Relaxed structures from a DFT study of Ba on Sc's site in ScAl7N8 (Cm)

They can include metastable forms and reference structures, such as a clean host or a free molecule. Learned potentials proposed many of the starting structures, and made any amorphous part.

A periodic cell (Al28BaN32Sc3, charge -1), relaxed in DD-RSH-CAM:
64
Lattice="-5.0116 6.3218 5.4805 5.0116 6.3218 -5.4805 -5.0257 6.3218 -5.484" pbc="T T T"
Al -0.018 10.997 -8.199
N -0.654 9.431 -7.379
Al -2.532 9.46 -7.308
Al -2.437 12.643 -7.297
N -0.53 12.643 -7.32
N 1.932 6.322 -5.464
N -3.062 9.452 -5.452
Sc 0.03 9.48 -5.495
N 2.058 9.512 -5.5
Sc -5.01 12.643 -5.498
N -2.949 12.643 -5.473
N -3.062 15.835 -5.452
Al -0.168 6.322 -5.443
Al -5.041 9.502 -5.419
Al -5.041 15.785 -5.419
N -0.593 11.131 -4.565
Al -2.348 7.92 -4.509
Al 2.494 7.923 -4.518
N -5.62 11.024 -4.508
Al -2.467 11.068 -4.544
Al -2.467 14.219 -4.544
N -5.621 14.263 -4.508
N -0.488 7.883 -4.425
N -5.739 8.183 -4.37
N -5.739 17.103 -4.37
Al -4.981 11.033 -2.765
N -3.1 11.007 -2.751
Al -0.016 11.095 -2.795
Al -4.981 14.254 -2.765
N -3.1 14.279 -2.751
N -3.094 4.734 -2.745
Al 0.047 4.747 -2.681
N 1.927 4.75 -2.665
N -3.094 7.909 -2.744
Al 0.048 7.896 -2.681
N 1.927 7.892 -2.664
Al -5.03 7.967 -2.718
N -0.783 12.643 -2.204
N -0.65 6.322 -1.928
N -5.666 9.534 -1.898
Al -7.332 12.643 -1.881
N -5.449 12.643 -1.913
Al -2.585 12.643 -1.867
N -0.53 3.139 -1.809
Al -2.441 3.164 -1.831
Al -2.534 6.321 -1.848
Al -7.544 9.505 -1.828
Al -2.441 9.479 -1.831
N -0.529 9.505 -1.809
Al -5.003 6.322 0.006
N -3.055 6.322 0.008
Sc -4.982 9.485 -0.014
N -2.953 9.452 -0.02
Ba -9.853 12.643 -0.039
N -7.381 12.643 -0.012
Al -2.469 4.737 0.937
N -5.604 7.834 0.916
Al -2.47 7.906 0.937
Al -7.359 11.045 0.972
Al -2.517 11.042 0.963
N -5.499 11.081 1.055
Al -5.028 7.87 2.685
N -3.094 4.776 2.758
N -3.094 7.866 2.758

A periodic cell (Al28BaN32Sc3, net moment 1 μB), relaxed in DD-RSH-CAM:
64
Lattice="-5.0116 6.3218 5.4805 5.0116 6.3218 -5.4805 -5.0257 6.3218 -5.484" pbc="T T T"
Al -0.002 11.017 -8.199
N -0.65 9.449 -7.382
Al -2.523 9.474 -7.298
Al -2.435 12.643 -7.292
N -0.526 12.643 -7.303
N -2.486 6.322 -5.476
N 1.959 6.321 -5.466
Sc 0.021 9.48 -5.495
N 2.058 9.505 -5.486
Sc -5.011 12.643 -5.489
N -2.95 12.643 -5.468
Al -0.118 6.322 -5.424
Al -5.023 9.5 -5.407
N -3.055 9.459 -5.447
Al -5.023 15.787 -5.407
N -3.055 15.828 -5.447
Al -2.371 7.909 -4.503
Al 2.516 7.931 -4.506
N -5.62 11.014 -4.501
Al -2.481 11.065 -4.544
N -0.599 11.141 -4.538
Al -2.481 14.222 -4.544
N -5.62 14.273 -4.501
N -0.501 7.873 -4.432
N -5.697 8.137 -4.388
N -5.697 17.15 -4.388
Al -4.996 11.019 -2.759
Al 0.037 11.001 -2.821
Al -4.996 14.268 -2.759
N -3.085 4.731 -2.727
Al 0.048 4.759 -2.685
N 1.931 4.752 -2.671
Al -5.013 7.948 -2.719
N -3.084 7.912 -2.727
Al 0.048 7.884 -2.685
N 1.931 7.891 -2.671
N -3.109 11.01 -2.745
N -3.109 14.277 -2.745
N -0.823 12.643 -2.345
N -0.643 6.321 -1.919
N -5.662 9.516 -1.901
Al -7.328 12.643 -1.854
N -5.442 12.643 -1.879
Al -2.718 12.643 -1.87
N -0.529 3.138 -1.801
Al -2.446 3.168 -1.821
Al -2.526 6.321 -1.839
Al -7.535 9.491 -1.818
Al -2.446 9.475 -1.821
N -0.528 9.505 -1.801
Al -4.994 6.322 0.009
N -3.052 6.322 0.018
Sc -4.991 9.485 -0.014
N -2.954 9.46 -0.006
Al -2.463 4.737 0.937
N -5.611 7.824 0.942
Al -2.463 7.906 0.937
Al -2.496 11.034 0.974
Al -7.382 11.056 0.978
N -5.513 11.092 1.048
Al -4.975 7.964 2.659
N -3.083 4.774 2.77
N -3.083 7.869 2.77
Ba -4.919 6.322 5.275

A periodic cell (Al28BaN32Sc3, charge +1), relaxed in DD-RSH-CAM:
64
Lattice="-5.0116 6.3218 5.4805 5.0116 6.3218 -5.4805 -5.0257 6.3218 -5.484" pbc="T T T"
Al 0.029 11.041 -8.175
N -0.648 9.47 -7.391
Al -2.522 9.478 -7.299
Al -2.439 12.643 -7.291
N -0.528 12.643 -7.298
N 2.012 6.322 -5.48
Sc 0.017 9.458 -5.498
N 2.074 9.478 -5.462
Sc -5.022 12.643 -5.472
N -2.961 12.643 -5.471
N -2.738 6.322 -5.409
Al 0.013 6.321 -5.41
Al -4.988 9.491 -5.419
N -3.046 9.459 -5.448
Al -4.988 15.796 -5.418
N -3.046 15.827 -5.448
Al -2.486 11.066 -4.553
N -0.602 11.136 -4.562
Al -2.487 14.22 -4.553
N -0.537 7.833 -4.455
Al -2.418 7.909 -4.477
Al 2.546 7.92 -4.494
N -5.614 10.984 -4.494
N -5.615 14.303 -4.495
N -5.614 8.05 -4.4
N -5.615 17.237 -4.402
Al 0.044 10.983 -2.858
N -3.069 4.723 -2.691
Al 0.041 4.764 -2.696
N 1.934 4.752 -2.687
Al -4.981 7.924 -2.692
N -3.069 7.919 -2.69
Al 0.04 7.879 -2.696
N 1.934 7.891 -2.687
Al -5.009 11.015 -2.745
N -3.116 11.017 -2.745
Al -5.008 14.272 -2.746
N -3.115 14.27 -2.745
N -0.802 12.642 -2.389
N -0.626 6.321 -1.909
N -5.66 9.495 -1.91
Al -2.714 12.643 -1.911
N -0.522 3.125 -1.805
Al -2.439 3.156 -1.807
Al -2.508 6.321 -1.823
Al -7.534 9.486 -1.818
Al -2.44 9.487 -1.809
N -0.523 9.517 -1.805
Al -7.372 12.643 -1.826
N -5.484 12.644 -1.815
Ba -0.021 12.647 -0.369
Al -4.984 6.322 0.003
N -3.038 6.322 0.031
Sc -4.994 9.508 -0.017
N -2.938 9.486 0.017
Al -2.459 4.732 0.945
N -5.614 7.829 0.918
Al -2.46 7.911 0.945
Al -2.465 11.044 0.986
Al -7.431 11.057 1.002
N -5.55 11.131 1.026
Al -4.967 7.981 2.622
N -3.086 4.776 2.778
N -3.086 7.866 2.778
